Relaxed crystal structures

VGe2 (P6422), relaxed in r2SCAN:
{"group": "P6_422", "cell": {"a": 4.775, "c": 6.582}, "sites": [["V", "3c", 0.5, 0, 0], ["Ge", "6i", 0.1662, 0.3324, 0]]}
